Relaxed structures: P-3m1 La2O2S(0001) on Fd-3m Ge(111)

1 cell of La2O2S(0001) on 1 of Ge(111), with [1-210] along [10-1]; the film is strained by −1.0% and −1.0% in the plane and +1.0% along its normal. The learned potential PET-MAD placed the film on the substrate, for up to three pairs of terminations. DFT then relaxed up to 6 Å on each side of the interface, with the rest of the substrate held and the rest of the film rigid, and the same atoms of each slab alone.

The interface (14 Ge, 1 H, 6 La, 6 O and 3 S atoms), relaxed in r2SCAN+rVV10:
30
Lattice="4.0008 0 0 -2.0004 3.4648 0 0 0 56" pbc="T T F"
H 2.011 1.156 6.503
Ge 2.009 1.157 8.044
Ge 0.008 2.312 8.823
Ge 0.007 2.311 11.268
Ge 0.007 0.001 12.091
Ge 0 0 14.54
Ge 2 1.155 15.356
Ge 2 1.155 17.806
Ge 0 2.31 18.623
Ge 0 2.31 21.073
Ge 0 0 21.89
Ge -1.996 3.458 24.342
Ge 1.995 1.153 25.132
Ge 2.001 1.144 27.578
Ge -0.006 2.302 28.232
O -0.019 2.307 30.107
La 2 1.141 30.971
S 1.994 3.453 32.782
La -0.013 2.3 34.771
O 1.993 1.142 35.416
O -0.008 2.297 37.207
La 1.993 1.142 37.853
S 1.993 3.452 39.811
La -0.008 2.297 41.77
O 1.993 1.142 42.415
O -0.008 2.297 44.206
La 1.992 1.135 44.848
S 1.99 3.448 46.818
La -0.008 2.291 48.798
O 1.993 1.136 49.384

The strained slab of P-3m1 La2O2S(0001) alone (6 La, 6 O and 3 S atoms), relaxed in r2SCAN+rVV10:
15
Lattice="4.0008 0 0 -2.0004 3.4648 0 0 0 33.6" pbc="T T F"
O -0.021 2.288 7.25
La 1.979 1.135 7.837
S 1.98 3.443 9.797
La -0.021 2.288 11.756
O 1.98 1.133 12.405
O -0.02 2.287 14.196
La 1.98 1.133 14.842
S 1.98 3.442 16.8
La -0.02 2.288 18.759
O 1.98 1.133 19.405
O -0.02 2.287 21.195
La 1.979 1.126 21.838
S 1.977 3.439 23.808
La -0.021 2.281 25.788
O 1.981 1.127 26.373
